Relaxed point defects in Na5BaI7 (Cmcm)

Each is one defect in a periodic cell, named by the atoms that it adds and removes. Nearby atoms may have rearranged, and its site needn't be the most stable one. Unless it was free, the lattice is the bulk crystal's, which may come from another functional.

One I vacancy (Ba6I41Na30, charge +1), loosely relaxed in r2SCAN+rVV10:
77
Lattice="-6.9169 -7.4463 0 6.9169 -7.4463 0 0 0 26.7638" pbc="T T T"
Na -2.31 -7.445 0.034
Na 2.311 -7.446 0.033
Na -6.915 -7.446 0.097
I -4.604 -5.434 0.928
I 0.001 -5.444 0.906
I 4.605 -5.435 0.929
Na 0 -10.795 1.879
Na -2.301 -3.35 1.877
Na 2.301 -3.349 1.878
I -2.3 -8.884 2.975
I 2.301 -8.885 2.974
I 0 -1.442 2.994
Na -4.602 -6.866 3.766
Na 0 -6.866 3.771
Na 4.602 -6.866 3.766
I 0 -12.238 4.611
I -2.296 -4.785 4.614
I 2.296 -4.786 4.615
Ba -2.301 -10.517 6.598
Ba 2.304 -10.517 6.599
Ba -0.002 -3.059 6.626
I -4.593 -7.958 6.677
I 0 -7.963 6.71
I 4.594 -7.959 6.677
I 0 -12.166 8.734
I -2.32 -4.736 8.723
I 2.322 -4.735 8.723
Na -4.594 -6.814 9.55
Na 0.002 -6.825 9.593
Na 4.595 -6.816 9.551
I 0.002 -1.451 10.27
I -2.319 -8.815 10.488
I 2.323 -8.817 10.488
Na 0.002 -10.745 11.465
Na -2.306 -3.336 11.453
Na 2.31 -3.336 11.453
I -4.638 -5.416 12.475
I 0.002 -5.389 12.461
I 4.643 -5.415 12.473
Na 0.003 -0.069 12.976
Na -2.275 -7.434 13.357
Na 2.282 -7.431 13.358
I -4.716 -9.344 14.348
I 4.724 -9.344 14.348
I 0.003 -9.537 14.376
Na -2.53 -11.391 15.149
Na 2.535 -11.389 15.151
Na 0.007 -4.134 15.295
I -2.332 -6.088 16.348
I 2.342 -6.087 16.35
Na 0.004 -8.11 17.164
Na -4.331 -8.326 17.295
Na 4.347 -8.315 17.294
I -2.157 -10.421 18.045
I 2.172 -10.415 18.048
I 0.007 -2.722 18.039
I -4.675 -6.961 20.011
I 0.002 -7.023 20.043
I 4.685 -6.966 20.017
Ba -2.299 -4.453 20.184
Ba 2.302 -4.452 20.187
Ba 0.021 -11.814 20.483
I 0.012 -2.66 22.122
I -2.375 -10.035 22.162
I 2.38 -10.034 22.158
Na -4.653 -7.993 23.002
Na 0.005 -7.983 23.043
Na 4.664 -8 23.006
I -2.321 -5.967 23.7
I 2.33 -5.967 23.7
I 0.002 -13.381 23.776
Na -2.34 -11.479 24.927
Na 2.345 -11.475 24.923
Na 0.003 -4.064 24.888
I -4.631 -9.415 25.823
I 0 -9.429 25.818
I 4.635 -9.415 25.826

One I vacancy (Ba6I41Na30, charge -1), loosely relaxed in r2SCAN+rVV10:
77
Lattice="-6.9169 -7.4463 0 6.9169 -7.4463 0 0 0 26.7638" pbc="T T T"
Na -0.001 -14.886 0.015
Na -2.27 -7.406 0.103
Na 2.27 -7.406 0.102
I -4.63 -5.411 0.924
I 0.002 -5.397 0.934
I 4.629 -5.41 0.924
Na 0 -10.723 1.934
Na -2.289 -3.346 1.908
Na 2.289 -3.345 1.91
I 0.001 -1.377 2.916
I -2.315 -8.824 2.986
I 2.315 -8.823 2.986
Na -4.624 -6.815 3.81
Na 4.624 -6.817 3.81
I -0.001 -12.201 4.622
I -2.341 -4.753 4.636
I 2.343 -4.752 4.637
Na 0.001 -7.313 4.865
Ba -2.201 -10.351 6.687
Ba 2.21 -10.355 6.687
I -4.698 -7.972 6.688
I 4.696 -7.98 6.685
Ba -0.006 -3.178 6.69
Na 0.009 -7.307 8.513
I -0.002 -12.199 8.748
I -2.34 -4.753 8.738
I 2.345 -4.751 8.738
Na -4.622 -6.816 9.566
Na 4.622 -6.82 9.562
I -2.312 -8.821 10.389
I 2.314 -8.823 10.389
I 0.001 -1.374 10.459
Na 0.001 -10.72 11.444
Na -2.289 -3.343 11.462
Na 2.292 -3.342 11.46
I 0.002 -5.395 12.443
I -4.627 -5.411 12.451
I 4.629 -5.411 12.45
Na -2.269 -7.405 13.275
Na 2.269 -7.407 13.275
Na 0.001 -14.885 13.358
I -4.584 -9.429 14.329
I 0.001 -9.445 14.33
I 4.586 -9.428 14.329
Na 0.001 -4.086 15.219
Na -2.308 -11.536 15.255
Na 2.309 -11.537 15.255
I 0.001 -13.471 16.394
I -2.31 -6.017 16.403
I 2.312 -6.014 16.406
Na -4.605 -8.059 17.147
Na 4.607 -8.059 17.147
Na 0.001 -8.041 17.14
I -2.297 -10.158 18.035
I 2.3 -10.155 18.035
I 0.003 -2.716 18.029
Ba 0 -11.868 20.072
I -4.62 -6.977 20.065
I 0 -6.976 20.067
I 4.62 -6.977 20.065
Ba -2.302 -4.427 20.072
Ba 2.304 -4.425 20.073
I -2.301 -10.155 22.104
I 2.301 -10.153 22.104
I 0.002 -2.706 22.108
Na -4.607 -8.057 22.993
Na 4.608 -8.056 22.993
Na 0 -8.039 22.999
I 0.001 -13.466 23.732
I -2.312 -6.011 23.726
I 2.311 -6.011 23.726
Na -2.307 -11.537 24.889
Na 2.307 -11.537 24.889
Na 0 -4.086 24.913
I -4.585 -9.425 25.81
I -0.001 -9.442 25.811
I 4.584 -9.425 25.81

One Na vacancy (Ba6I42Na29, charge -1), relaxed in r2SCAN+rVV10:
77
Lattice="-6.9169 -7.4463 0 6.9169 -7.4463 0 0 0 26.7638" pbc="T T T"
Na 2.365 -7.449 0.004
I -0.001 -5.479 0.925
I -4.564 -5.431 0.944
I 4.564 -5.429 0.942
Na 0.001 -10.913 1.819
Na -2.293 -3.358 1.837
Na 2.291 -3.357 1.839
I -2.288 -8.924 3.047
I 2.289 -8.92 3.042
I 0.001 -1.555 3.187
Na -4.646 -6.912 3.689
Na 4.648 -6.91 3.687
Na 0 -6.87 3.758
I 0.003 -12.255 4.63
I -2.328 -4.818 4.632
I 2.326 -4.817 4.633
Ba -2.303 -10.49 6.579
Ba 2.305 -10.492 6.581
Ba 0.001 -3.021 6.564
I -4.584 -7.925 6.723
I 0 -7.946 6.723
I 4.588 -7.922 6.723
I 0 -12.135 8.719
I -2.295 -4.681 8.72
I 2.299 -4.68 8.721
Na -4.603 -6.794 9.596
Na 0.001 -6.792 9.59
Na 4.604 -6.794 9.595
I -2.301 -8.81 10.44
I 2.302 -8.812 10.437
I 0.001 -1.352 10.444
Na -0.001 -10.771 11.499
Na -2.301 -3.31 11.487
Na 2.303 -3.309 11.486
I -4.605 -5.418 12.429
I 0 -5.419 12.425
I 4.606 -5.418 12.428
Na -2.304 -7.445 13.382
Na 2.305 -7.447 13.381
Na 0.001 0 13.381
I -4.605 -9.475 14.332
I -0.002 -9.474 14.338
I 4.607 -9.475 14.331
Na -2.304 -11.584 15.275
Na 2.3 -11.58 15.272
Na 0.003 -4.122 15.262
I 0 -13.54 16.316
I -2.303 -6.077 16.328
I 2.3 -6.084 16.321
Na -4.605 -8.098 17.166
Na -0.001 -8.1 17.173
Na 4.603 -8.098 17.163
I -2.302 -10.211 18.043
I 2.292 -10.212 18.042
I 0.001 -2.758 18.04
I -4.592 -6.97 20.037
I 4.586 -6.968 20.035
I -0.003 -6.949 20.04
Ba -0.003 -11.874 20.199
Ba -2.307 -4.405 20.174
Ba 2.3 -4.408 20.183
I -2.328 -10.076 22.124
I 2.318 -10.08 22.126
I -0.009 -2.649 22.13
Na -0.005 -8.033 22.999
Na -4.659 -7.994 23.065
Na 4.64 -7.988 23.068
I -0.002 -13.341 23.565
I -2.293 -5.984 23.715
I 2.278 -5.979 23.715
Na -2.299 -11.537 24.911
Na 2.289 -11.543 24.914
Na -0.008 -3.988 24.942
I -4.573 -9.463 25.816
I 4.56 -9.464 25.817
I 0 -9.42 25.833
Na -2.367 -7.449 26.758

One Ba vacancy (Ba5I42Na30, charge -2), relaxed in r2SCAN+rVV10:
77
Lattice="-6.9169 -7.4463 0 6.9169 -7.4463 0 0 0 26.7638" pbc="T T T"
Na 2.314 -7.407 0.031
Na -2.318 -7.411 0.052
I -4.619 -5.393 0.819
I 0 -5.418 0.842
I 4.618 -5.394 0.82
Na 0.001 -10.787 1.882
Na -2.287 -3.31 1.929
Na 2.292 -3.309 1.928
I 0.001 -1.31 2.667
I -2.287 -8.837 2.832
I 2.286 -8.834 2.82
Na -4.641 -6.891 3.879
Na 4.64 -6.889 3.88
Na 0.003 -6.783 3.939
I -2.354 -4.845 4.533
I 2.354 -4.842 4.531
I 0.001 -12.178 4.603
Ba -2.504 -10.619 6.683
Ba 2.506 -10.62 6.685
I 0.004 -8.197 6.681
I -4.688 -8.079 6.691
I 4.694 -8.085 6.683
I -0.003 -12.182 8.771
I 2.356 -4.845 8.844
I -2.348 -4.844 8.851
Na 0.004 -6.788 9.421
Na -4.638 -6.89 9.503
Na 4.638 -6.907 9.494
I -2.286 -8.837 10.55
I 2.286 -8.841 10.542
I 0.002 -1.313 10.709
Na 2.291 -3.314 11.448
Na 0.001 -10.786 11.493
Na -2.288 -3.312 11.452
I 0.001 -5.418 12.531
I -4.618 -5.391 12.559
I 4.619 -5.398 12.556
Na -2.318 -7.412 13.324
Na 2.316 -7.415 13.314
Na 0.002 -14.815 13.452
I -4.595 -9.435 14.41
I 0 -9.426 14.403
I 4.595 -9.433 14.409
Na -2.307 -11.505 15.283
Na 2.306 -11.506 15.286
Na -0.001 -4.055 15.26
I -0.002 -13.44 16.504
I -2.305 -5.994 16.479
I 2.302 -5.994 16.479
Na -4.606 -8.053 17.154
Na 4.604 -8.053 17.154
Na -0.001 -8.048 17.152
I -2.301 -10.147 18.061
I 2.3 -10.145 18.063
I 0 -2.706 18.057
Ba 0.002 -11.899 20.069
I -4.607 -7.002 20.07
I -0.002 -7.002 20.069
I 4.606 -7.001 20.069
Ba -2.306 -4.445 20.071
Ba 2.304 -4.446 20.068
I -2.296 -10.145 22.077
I 2.296 -10.145 22.079
I 0.001 -2.7 22.086
Na -4.601 -8.05 22.99
Na 4.602 -8.05 22.99
Na 0 -8.047 22.993
I 0 -13.436 23.639
I -2.3 -5.992 23.656
I 2.3 -5.992 23.656
Na -2.306 -11.505 24.858
Na 2.307 -11.506 24.858
Na -0.001 -4.053 24.879
I -4.595 -9.434 25.73
I -0.003 -9.427 25.74
I 4.595 -9.434 25.731
Na 0 -14.814 26.687

One Ba vacancy (Ba5I42Na30, charge -1, atomic moments summing to 0.6 μB), relaxed in r2SCAN+rVV10:
77
Lattice="-6.9169 -7.4463 0 6.9169 -7.4463 0 0 0 26.7638" pbc="T T T"
Na -2.317 -7.439 0.02
Na 2.316 -7.439 0.02
I -4.626 -5.414 0.848
I 4.627 -5.414 0.848
I -0.001 -5.448 0.903
Na 0 -10.786 1.872
Na -2.31 -3.37 1.912
Na 2.311 -3.374 1.909
I 0.002 -1.37 2.714
I -2.312 -8.848 2.919
I 2.312 -8.847 2.92
Na -4.684 -6.859 3.754
Na 4.686 -6.86 3.755
Na 0.001 -6.76 3.876
I -0.001 -12.138 4.628
I -2.392 -4.862 4.598
I 2.396 -4.861 4.598
Ba -2.456 -10.546 6.685
Ba 2.457 -10.546 6.686
I -0.001 -8.078 6.689
I -4.812 -7.952 6.688
I 4.819 -7.959 6.686
I 0 -12.137 8.749
I -2.394 -4.862 8.777
I 2.394 -4.862 8.775
Na 0 -6.761 9.505
Na -4.686 -6.858 9.62
Na 4.687 -6.86 9.617
I -2.313 -8.849 10.451
I 2.313 -8.849 10.45
I 0.003 -1.366 10.663
Na 0 -10.786 11.505
Na -2.31 -3.37 11.46
Na 2.312 -3.371 11.459
I -4.625 -5.416 12.527
I 0 -5.446 12.47
I 4.626 -5.416 12.526
Na -2.317 -7.441 13.354
Na 2.317 -7.441 13.353
Na 0 -14.857 13.459
I -4.596 -9.456 14.367
I 4.596 -9.455 14.368
I 0.001 -9.435 14.352
Na -2.303 -11.511 15.285
Na 2.304 -11.51 15.285
Na -0.001 -4.083 15.255
I -2.304 -6.012 16.42
I 2.303 -6.01 16.419
I 0.001 -13.452 16.453
Na -4.603 -8.053 17.152
Na 4.602 -8.051 17.153
Na 0 -8.043 17.151
I -2.301 -10.139 18.049
I 2.3 -10.138 18.05
I -0.001 -2.691 18.033
Ba 0.002 -11.867 20.071
I -4.6 -6.97 20.068
I 0.001 -6.962 20.069
I 4.599 -6.969 20.07
Ba -2.304 -4.405 20.069
Ba 2.301 -4.405 20.069
I -2.302 -10.135 22.088
I 2.3 -10.135 22.088
I 0 -2.694 22.105
Na -4.602 -8.049 22.989
Na 0 -8.039 22.991
Na 4.601 -8.05 22.989
I 0 -13.447 23.684
I -2.307 -6.01 23.721
I 2.305 -6.01 23.722
Na -2.304 -11.508 24.854
Na 2.304 -11.507 24.854
Na 0 -4.085 24.887
I -4.595 -9.453 25.77
I 4.596 -9.453 25.77
I 0 -9.433 25.786
Na 0 -14.857 26.685

One interstitial I atom (Ba6I43Na30, charge +1), loosely relaxed in r2SCAN+rVV10:
79
Lattice="-6.9169 -7.4463 0 6.9169 -7.4463 0 0 0 26.7638" pbc="T T T"
I -0.077 -5.34 0.661
I -4.583 -5.464 0.929
I 4.577 -5.442 0.901
Na 2.24 -3.372 1.721
Na -0.024 -10.911 1.773
Na -2.335 -3.365 1.817
I 2.233 -8.732 2.619
I -2.37 -8.978 2.894
I -0.047 -1.49 2.974
Na -0.418 -6.559 3.295
Na -4.613 -6.964 3.727
Na 4.63 -6.907 3.702
I 2.115 -4.817 4.454
I 0.15 -12.338 4.605
I -2.421 -4.703 4.71
I 0.714 -8.385 5.385
Ba -2.362 -10.852 6.27
I -4.511 -8.05 6.703
I 4.53 -8.03 6.688
Ba -0.01 -3.022 6.695
Ba 2.351 -10.795 7.154
I -0.618 -8.324 7.881
I 2.385 -4.742 8.692
I -0.153 -12.363 8.797
I -2.12 -4.846 8.911
Na 4.609 -6.985 9.672
Na -4.616 -6.922 9.678
Na 0.373 -6.607 10.103
I 0.051 -1.494 10.406
I 2.376 -8.996 10.491
I -2.212 -8.748 10.716
Na 0.018 -10.909 11.609
Na 2.352 -3.354 11.563
Na -2.225 -3.388 11.653
I 4.583 -5.471 12.457
I -4.578 -5.445 12.472
I 0.089 -5.341 12.712
Na -6.893 -7.433 13.462
Na 2.355 -7.427 13.629
Na -2.263 -7.323 13.652
I -4.552 -9.401 14.341
I 0.026 -9.432 14.353
I 4.647 -9.425 14.386
Na -2.29 -11.517 15.299
Na 2.318 -11.508 15.312
Na 0.057 -3.985 15.439
I 0.015 -13.431 16.348
I 2.325 -5.959 16.46
I -2.281 -5.933 16.466
Na -4.592 -7.987 17.194
Na 0.011 -8.013 17.2
Na 4.629 -7.983 17.207
I -2.302 -10.077 18.015
I 2.316 -10.068 18.027
I 0.013 -2.574 18.08
Ba -0.001 -11.758 20.071
I -4.636 -6.874 20.065
I -0.007 -6.89 20.066
I 4.635 -6.872 20.077
Ba -2.308 -4.344 20.074
Ba 2.307 -4.347 20.069
I -2.317 -10.073 22.112
I 2.3 -10.083 22.123
I -0.016 -2.573 22.052
Na -4.632 -7.988 22.935
Na -0.015 -8.016 22.939
Na 4.593 -7.989 22.947
I -2.328 -5.963 23.688
I 2.278 -5.929 23.663
I -0.017 -13.436 23.799
Na -0.058 -3.981 24.692
Na -2.316 -11.507 24.826
Na 2.287 -11.522 24.844
I -4.647 -9.426 25.751
I -0.029 -9.435 25.789
I 4.551 -9.402 25.805
Na -2.357 -7.435 26.52
Na 2.259 -7.321 26.46
Na 6.895 -7.434 26.684

One interstitial I atom (Ba6I43Na30, charge -1), loosely relaxed in r2SCAN+rVV10:
79
Lattice="-6.9169 -7.4463 0 6.9169 -7.4463 0 0 0 26.7638" pbc="T T T"
I -0.007 -5.519 0.728
I 4.64 -5.477 0.749
I -4.55 -5.453 0.805
Na 2.318 -3.301 1.437
Na 0.054 -10.973 1.82
Na -2.207 -3.464 1.917
I 0.067 -1.337 2.281
I -2.263 -9.031 2.718
I 2.354 -8.959 2.925
Na -0.043 -7.064 3.543
Na 4.736 -7.028 3.829
Na -4.715 -7.327 3.942
I 2.251 -4.676 4.032
I -2.482 -5.237 4.488
I 0.123 -12.352 4.6
I -1.195 -1.813 5.884
Ba 2.553 -10.297 6.485
Ba -2.418 -10.969 6.574
I -0.294 -8.188 6.716
Ba 0.225 -4.643 6.702
I -4.509 -8.388 6.827
I 3.334 -6.825 6.883
I 0.091 -12.059 8.768
I -2.451 -4.766 8.876
I 2.208 -4.372 9.378
Na -4.693 -6.917 9.513
Na 4.57 -6.624 9.726
Na -0.044 -6.819 9.922
I 2.294 -8.707 10.613
I -0.129 -1.136 10.735
I -2.336 -8.671 10.775
Na -0.029 -10.674 11.565
Na -2.329 -3.216 11.566
Na 2.187 -2.968 11.901
I -4.653 -5.272 12.562
I 4.568 -5.221 12.646
I -0.066 -5.246 12.686
Na -0.07 -14.65 13.545
Na 2.286 -7.265 13.473
Na -2.362 -7.228 13.568
I -0.025 -9.274 14.442
I 4.567 -9.283 14.456
I -4.667 -9.205 14.6
Na 2.27 -11.348 15.311
Na -2.329 -11.33 15.372
Na -0.052 -3.895 15.413
I -0.036 -13.265 16.517
I -2.331 -5.827 16.53
I 2.277 -5.827 16.504
Na -0.009 -7.893 17.206
Na 4.578 -7.889 17.21
Na -4.64 -7.842 17.273
I -2.335 -9.959 18.09
I 2.294 -9.978 18.073
I -0.015 -2.509 18.115
Ba -0.01 -11.742 20.034
I -0.013 -6.861 20.099
I 4.611 -6.859 20.096
I -4.616 -6.821 20.085
Ba -2.307 -4.297 20.075
Ba 2.304 -4.332 20.067
I -2.278 -10.07 22.072
I 2.297 -10.068 22.1
I 0.011 -2.609 22.092
Na -4.574 -7.972 22.869
Na 0.019 -8.001 22.993
Na 4.608 -8.011 22.973
I 0.022 -13.379 23.59
I -2.284 -5.963 23.652
I 2.319 -5.963 23.678
Na -2.263 -11.511 24.785
Na 2.345 -11.511 24.835
Na -0.006 -4.057 24.796
I -4.556 -9.399 25.527
I 4.602 -9.465 25.709
I 0.037 -9.472 25.755
Na 0.051 -14.762 26.413
Na -2.311 -7.479 26.677
Na 2.351 -7.482 26.697

One interstitial Na atom (Ba6I42Na31, charge +1), relaxed in r2SCAN+rVV10:
79
Lattice="-6.9169 -7.4463 0 6.9169 -7.4463 0 0 0 26.7638" pbc="T T T"
I 0.011 -5.35 0.892
I 4.6 -5.351 0.892
I -4.611 -5.319 0.976
Na 2.306 -3.241 1.656
Na 0.003 -10.716 1.881
Na -2.309 -3.27 1.881
I -2.337 -8.808 2.86
I 0.033 -1.363 2.862
I 2.307 -8.726 3.319
Na -0.179 -6.796 3.603
Na 4.794 -6.795 3.605
Na -4.61 -6.829 3.742
I 2.31 -4.477 4.508
I -0.03 -12.133 4.672
I -2.275 -4.688 4.671
Na 2.307 -6.777 6.232
I -4.612 -8.007 6.652
I -0.229 -8.005 6.705
I 4.843 -8.004 6.707
Ba 2.304 -10.637 6.791
Ba 0.028 -3.145 6.85
Ba -2.333 -10.59 6.851
I 0.01 -12.352 8.767
I 2.307 -4.995 8.76
I -2.315 -4.906 8.766
Na -4.611 -6.995 9.612
Na -0.105 -7.032 9.724
Na 4.716 -7.033 9.725
I 2.305 -9.008 10.234
I -2.358 -9.09 10.336
I 0.051 -1.643 10.336
Na 0.02 -10.928 11.523
Na -2.326 -3.483 11.522
Na 2.306 -3.518 11.6
I -4.611 -5.559 12.416
I -0.003 -5.553 12.443
I 4.616 -5.553 12.443
Na -2.321 -7.506 13.494
Na 2.306 -7.496 13.513
Na 0.016 -0.061 13.492
I -4.611 -9.525 14.304
I 0.004 -9.524 14.268
I 4.609 -9.523 14.268
Na -2.3 -11.589 15.282
Na 2.306 -11.592 15.264
Na -0.005 -4.142 15.282
I 0.002 -13.502 16.334
I -2.306 -6.056 16.335
I 2.305 -6.049 16.347
Na -4.611 -8.068 17.149
Na -0.003 -8.064 17.147
Na 4.613 -8.064 17.147
I -2.304 -10.147 17.999
I 2.304 -10.144 17.995
I -0.002 -2.7 18
I -4.613 -6.899 20.015
I 0 -6.909 20.041
I 4.61 -6.91 20.041
Ba 0.004 -11.8 20.077
Ba -2.311 -4.355 20.075
Ba 2.304 -4.355 20.082
I -2.289 -10.054 22.086
I 2.305 -10.083 22.114
I -0.02 -2.607 22.085
Na -4.612 -7.966 22.887
Na 0.014 -7.989 22.951
Na 4.596 -7.989 22.953
I -0.001 -13.403 23.748
I -2.305 -5.958 23.749
I 2.304 -5.924 23.722
Na -2.277 -11.459 24.812
Na -0.029 -4.013 24.811
Na 2.305 -11.489 24.856
I -4.611 -9.35 25.7
I 0.029 -9.374 25.839
I 4.581 -9.373 25.839
Na 2.305 -7.302 26.583
Na 0.014 -14.806 26.67
Na -2.319 -7.358 26.668

One interstitial Ba atom (Ba7I42Na30, charge +2), relaxed in r2SCAN+rVV10:
79
Lattice="-6.9169 -7.4463 0 6.9169 -7.4463 0 0 0 26.7638" pbc="T T T"
I -4.625 -5.461 0.531
I -0.124 -5.625 0.9
I 4.726 -5.621 0.896
Na 0.112 -10.945 1.673
Na -2.436 -3.503 1.676
Na 2.301 -3.765 1.762
I -2.106 -9.328 3.026
I 2.297 -8.98 3.036
I -0.204 -1.879 3.008
Ba -4.617 -7.236 3.355
Na -0.016 -6.988 3.664
Na 4.613 -6.995 3.657
I 0.231 -12.237 4.646
I 2.305 -4.984 4.617
I -2.539 -4.796 4.645
I -4.617 -8.496 6.636
I -0.426 -7.808 6.658
I 5.037 -7.824 6.652
Ba -2.24 -10.878 6.756
Ba 2.311 -9.713 6.804
Na -4.61 -5.673 6.816
Ba -0.069 -3.445 6.765
I 2.313 -4.995 8.738
I 0.227 -12.202 8.763
I -2.537 -4.761 8.769
Na -0.116 -6.913 9.701
Na 4.73 -6.911 9.699
Na -4.617 -7.112 9.967
I -2.291 -9.062 10.247
I -0.012 -1.626 10.235
I 2.311 -8.835 10.299
Na 2.308 -3.466 11.485
Na 0.033 -10.796 11.562
Na -2.328 -3.349 11.565
I -0.049 -5.433 12.398
I 4.666 -5.435 12.401
I -4.608 -5.408 12.474
Na -0.003 -14.819 13.537
Na -2.292 -7.383 13.514
Na 2.308 -7.331 13.457
I -4.61 -9.4 14.197
I 0.024 -9.37 14.254
I 4.592 -9.369 14.257
Na -2.289 -11.438 15.224
Na -0.017 -3.995 15.23
Na 2.307 -11.456 15.259
I -2.299 -5.907 16.342
I 2.308 -5.881 16.303
I -0.006 -13.346 16.356
Na -4.611 -7.943 17.071
Na 0.02 -7.927 17.104
Na 4.591 -7.926 17.111
I -2.289 -9.979 17.924
I 2.302 -10.007 17.927
I -0.019 -2.531 17.927
Ba -0.015 -11.774 19.896
Ba -2.299 -4.329 19.897
Ba 2.302 -4.263 19.883
I -4.614 -6.869 19.974
I 0.036 -6.835 19.996
I 4.568 -6.835 20
I 2.294 -10.047 21.924
I -2.318 -10.127 22.058
I -0.001 -2.682 22.059
Na -4.628 -8.068 22.813
Na 0.014 -8.031 22.822
Na 4.58 -8.034 22.829
I -0.011 -13.468 23.595
I -2.315 -6.015 23.585
I 2.296 -6.065 23.832
Na 2.292 -11.524 24.508
Na -2.307 -11.592 24.753
Na -0.005 -4.148 24.756
I 0.023 -9.543 25.714
I 4.571 -9.549 25.716
I -4.61 -9.513 25.931
Na -2.227 -7.507 26.264
Na 6.831 -7.528 26.278
Na 2.301 -7.531 26.616

One interstitial Ba atom (Ba7I42Na30, charge +1, atomic moments summing to 0.4 μB), loosely relaxed in r2SCAN+rVV10:
79
Lattice="-6.9169 -7.4463 0 6.9169 -7.4463 0 0 0 26.7638" pbc="T T T"
I -4.615 -5.337 0.676
I -0.021 -5.4 0.821
I 4.631 -5.403 0.821
Na 0.031 -10.743 1.635
Na -2.341 -3.299 1.638
Na 2.306 -3.384 1.73
I -2.204 -8.816 2.624
I -0.11 -1.377 2.627
I 2.302 -8.774 2.905
Na 0.025 -6.739 3.643
Na 4.577 -6.736 3.647
Ba -4.62 -6.778 3.754
I -0.123 -11.897 4.502
I -2.196 -4.453 4.515
I 2.303 -4.667 4.627
Ba 2.29 -9.864 6.436
I -0.418 -7.824 6.575
I 5.012 -7.82 6.577
I -4.614 -8.504 6.817
Ba -2.244 -10.839 6.976
Ba -0.07 -3.392 6.971
Na -4.581 -5.675 7.067
I 2.3 -5.086 8.787
I 0.155 -12.362 8.869
I -2.444 -4.907 8.886
Na -0.079 -7.038 9.638
Na 4.689 -7.039 9.637
Na -4.613 -7.193 9.989
I 2.304 -8.992 10.259
I -2.284 -9.142 10.356
I -0.026 -1.687 10.361
Na 2.296 -3.6 11.519
Na 0.062 -10.916 11.576
Na -2.369 -3.466 11.585
I -0.048 -5.58 12.417
I 4.651 -5.577 12.411
I -4.612 -5.548 12.531
Na 2.305 -7.497 13.406
Na -2.3 -7.535 13.511
Na -0.017 -0.086 13.51
I -4.618 -9.553 14.243
I 0.012 -9.525 14.284
I 4.59 -9.524 14.289
Na -2.3 -11.618 15.235
Na -0.017 -4.17 15.233
Na 2.297 -11.594 15.302
I -0.002 -13.504 16.344
I -2.312 -6.053 16.342
I 2.297 -6.063 16.285
Na -4.613 -8.1 17.098
Na -0.002 -8.071 17.099
Na 4.593 -8.074 17.104
I -2.307 -10.156 17.928
I -0.005 -2.709 17.926
I 2.296 -10.135 17.951
Ba -0.007 -11.868 19.97
I -4.612 -6.965 19.972
I 0.016 -6.943 19.969
I 4.592 -6.943 19.97
Ba -2.302 -4.417 19.965
Ba 2.303 -4.388 19.99
I 2.305 -10.095 21.948
I -2.29 -10.122 22.005
I -0.016 -2.676 22.004
Na -4.611 -8.061 22.834
Na 0.01 -8.043 22.83
Na 4.602 -8.043 22.831
I 0 -13.448 23.619
I -2.306 -6.002 23.619
I 2.307 -5.996 23.653
Na 2.306 -11.502 24.609
Na -2.305 -11.533 24.723
Na 0.001 -4.087 24.722
I 0.04 -9.429 25.646
I 4.571 -9.431 25.647
I -4.611 -9.434 25.692
Na -2.264 -7.426 26.459
Na 2.306 -7.368 26.542
Na 6.873 -7.435 26.46

I in place of one Na atom (Ba6I43Na29, charge +2), relaxed in r2SCAN+rVV10:
78
Lattice="-6.9169 -7.4463 0 6.9169 -7.4463 0 0 0 26.7638" pbc="T T T"
Na -2.131 -7.731 0.024
I -4.258 -5.801 0.855
I 0.228 -5.659 0.987
I 4.837 -5.395 1.107
Na -2.125 -3.646 1.813
I 0.018 -10.953 2
Na 2.191 -3.221 2.03
I 2.064 -9.045 2.877
I -0.191 -1.353 2.988
I -2.566 -8.742 3.356
Na -4.738 -6.75 3.794
Na -0.262 -6.668 3.897
Na 4.557 -6.764 3.958
I 2.259 -4.735 4.687
I -2.517 -4.574 4.725
I -0.109 -12.01 4.773
I 4.533 -7.885 6.703
I 0.031 -7.819 6.707
I -4.957 -7.713 6.719
Ba -2.532 -10.093 6.825
Ba -0.103 -3.035 6.821
Ba 2.288 -10.371 7.092
I -0.242 -12.173 8.522
I -2.339 -4.778 8.835
I 2.252 -4.674 8.76
Na -4.707 -6.813 9.682
Na -0.017 -6.781 9.682
Na 4.476 -6.795 9.655
I -2.367 -8.808 10.304
I -0.104 -1.365 10.333
I 2.233 -8.874 10.359
Na -0.103 -10.753 11.465
Na 2.23 -3.261 11.517
Na -2.325 -3.292 11.566
I -4.696 -5.329 12.396
I 4.567 -5.347 12.396
I -0.021 -5.348 12.455
Na -0.04 -14.78 13.389
Na -2.346 -7.293 13.409
Na 2.281 -7.317 13.445
I -0.027 -9.331 14.23
I -4.624 -9.309 14.274
I 4.58 -9.317 14.298
Na -2.306 -11.383 15.195
Na 2.278 -11.384 15.217
Na 0.002 -3.933 15.247
I -2.31 -5.854 16.344
I 0.005 -13.326 16.366
I 2.331 -5.858 16.353
Na 0.012 -7.91 17.032
Na -4.574 -7.906 17.122
Na 4.613 -7.906 17.141
I -2.24 -9.981 17.939
I 2.315 -9.976 17.97
I 0.028 -2.505 17.965
Ba 0.056 -11.88 19.81
Ba -2.265 -4.334 19.838
Ba 2.371 -4.315 19.807
I 0.062 -6.849 19.928
I -4.518 -6.938 20.107
I 4.617 -6.927 20.103
I -2.176 -10.283 22.071
I 0.08 -2.877 22.112
I 2.336 -10.339 22.161
Na 0.123 -8.149 22.62
Na -4.514 -8.229 22.949
Na 4.734 -8.237 22.921
I -2.068 -6.394 23.914
I 2.376 -6.328 23.883
I 0.091 -13.722 23.959
Na -2.292 -11.837 24.664
Na 2.591 -11.937 24.786
Na 0.11 -4.304 24.844
I -4.425 -9.768 25.854
I 4.687 -9.6 25.889
I 0.118 -9.897 25.956
Na 2.312 -7.716 26.563
Na 0.253 -0.274 26.721
